Relaxed structures: P-3m1 BaMg2As2(10-11) on P3121 B2O3(01-11)

1 cell of BaMg2As2(10-11) on 1 of B2O3(01-11), with [1-210] along [2-1-10]; the film is strained by +4.2% and −3.2% in the plane and +0.0% along its normal. The learned potential PET-MAD placed the film on the substrate, for up to three pairs of terminations. DFT then relaxed up to 6 Å on each side of the interface, with the rest of the substrate held and the rest of the film rigid, and the same atoms of each slab alone.

The interface (14 As, 30 B, 7 Ba, 14 Mg and 45 O atoms), relaxed in r2SCAN+rVV10:
110
Lattice="4.3238 0 0 2.1619 9.0063 0 0 0 53.76" pbc="T T F"
O 2.57 7.676 6.986
O 0.463 1.023 7.275
B 6.315 8.814 7.432
O 4.031 5.937 7.513
O 1.55 4.587 7.82
B 4.513 4.744 7.899
B 3.13 6.853 7.934
B 2.34 3.559 8.234
O 3.711 3.671 8.221
O 5.212 8.745 8.267
B 0.723 1.622 8.486
O 1.827 2.389 8.694
O 2.824 7.083 9.266
B 3.348 0.27 9.487
O 4.375 1.181 9.613
O 4.47 5.863 10.414
B 3.411 6.724 10.448
O 4.808 8.847 10.572
O 1.846 4.427 11.033
B 5.137 5.228 11.423
O 3.703 3.112 11.475
B 2.342 3.252 11.516
O 2.838 7.156 11.625
B 4.495 2.049 11.81
B 2.959 0.071 11.881
O 1.535 2.202 11.864
O 4 0.864 12.275
O 4.848 5.508 12.733
B 3.355 7.589 12.824
O 4.427 8.443 12.881
O 2.265 4.308 13.825
B 5.517 5.161 13.881
O 2.686 7.243 13.972
O 4 2.881 14.431
O 1.535 1.542 14.842
B 2.959 3.673 14.824
B 4.495 1.696 14.896
O 4.971 5.597 15.056
B 2.334 0.492 15.216
O 3.697 0.645 15.269
B 2.959 7.521 15.287
O 4 8.313 15.681
O 2.686 3.951 16.139
B 5.517 6.032 16.23
O 2.265 6.886 16.287
O 4.427 2.751 17.23
B 3.355 3.604 17.287
O 4.848 5.686 17.378
O 1.838 1.324 17.836
B 0.788 2.107 18.232
B 2.332 0.145 18.323
O 5.859 8.994 18.26
O 2.819 4.05 18.458
B 2.334 7.94 18.615
B 5.133 5.957 18.692
O 3.696 8.089 18.669
O 1.839 6.761 19.091
O 4.818 2.375 19.548
B 3.406 4.432 19.632
O 4.458 5.308 19.695
O 2.241 1.102 20.512
B 1.175 1.976 20.675
O 2.789 4.02 20.779
O 6.118 8.769 21.416
B 2.892 0.598 21.605
O 3.652 7.418 21.762
B 2.281 7.551 21.767
O 0.758 2.374 21.907
B 3.093 4.215 22.093
B 4.457 6.356 22.091
O 5.82 6.486 22.094
O 3.969 5.169 22.561
O 2.559 1.066 22.844
B 1.687 2.29 23.007
O 2.515 3.477 23.074
Mg 3.127 0.664 24.696
As 0.921 2.08 25.124
Ba 3.131 4.803 25.281
As 5.3 7.277 25.659
Mg 3.143 8.56 26.484
Mg 1.026 2.659 27.809
As 3.18 3.997 28.595
Ba 5.326 6.583 28.855
As 1.004 0.217 29.055
Mg 3.171 1.552 29.852
Mg 3.17 4.485 31.28
As 5.333 5.829 32.092
Ba 3.17 8.421 32.293
As 3.172 2.01 32.499
Mg 1.009 3.357 33.313
Mg 5.332 6.29 34.741
As 3.171 7.634 35.553
Ba 3.17 1.219 35.754
As 1.01 3.815 35.96
Mg 3.171 5.162 36.773
Mg 3.17 8.095 38.202
As 3.171 0.433 39.014
Ba 1.008 3.024 39.215
As 3.172 5.62 39.421
Mg 5.333 6.967 40.234
Mg 3.17 0.894 41.663
As 1.008 2.247 42.429
Ba 3.169 4.847 42.662
As 5.332 7.442 42.921
Mg 3.171 8.811 43.707
Mg 1.01 2.822 45.023
As 3.172 4.093 45.919
Ba 5.334 6.633 46.199
As 1.011 0.256 46.352
Mg 3.172 1.599 46.774

The strained slab of P-3m1 BaMg2As2(10-11) alone (14 As, 7 Ba and 14 Mg atoms), relaxed in r2SCAN+rVV10:
35
Lattice="4.3238 0 0 2.1619 9.0063 0 0 0 35.84" pbc="T T F"
Mg 3.165 0.84 6.921
As 1.004 2.184 7.32
Ba 3.166 4.791 7.492
As 5.328 7.345 7.748
Mg 3.166 8.624 8.64
Mg 1.004 2.637 9.971
As 3.166 4.009 10.759
Ba 5.328 6.593 11.009
As 1.005 0.193 11.243
Mg 3.167 1.549 12.017
Mg 3.167 4.482 13.445
As 5.329 5.825 14.257
Ba 3.167 8.417 14.459
As 3.168 2.007 14.665
Mg 1.005 3.354 15.478
Mg 5.329 6.287 16.906
As 3.167 7.63 17.718
Ba 3.167 1.216 17.92
As 1.006 3.812 18.126
Mg 3.167 5.159 18.939
Mg 3.167 8.092 20.367
As 3.167 0.429 21.179
Ba 1.005 3.021 21.38
As 3.168 5.617 21.587
Mg 5.329 6.964 22.4
Mg 3.167 0.891 23.828
As 1.005 2.244 24.595
Ba 3.166 4.844 24.828
As 5.328 7.438 25.087
Mg 3.168 8.808 25.872
Mg 1.006 2.818 27.188
As 3.168 4.09 28.084
Ba 5.331 6.63 28.364
As 1.007 0.252 28.517
Mg 3.168 1.596 28.94
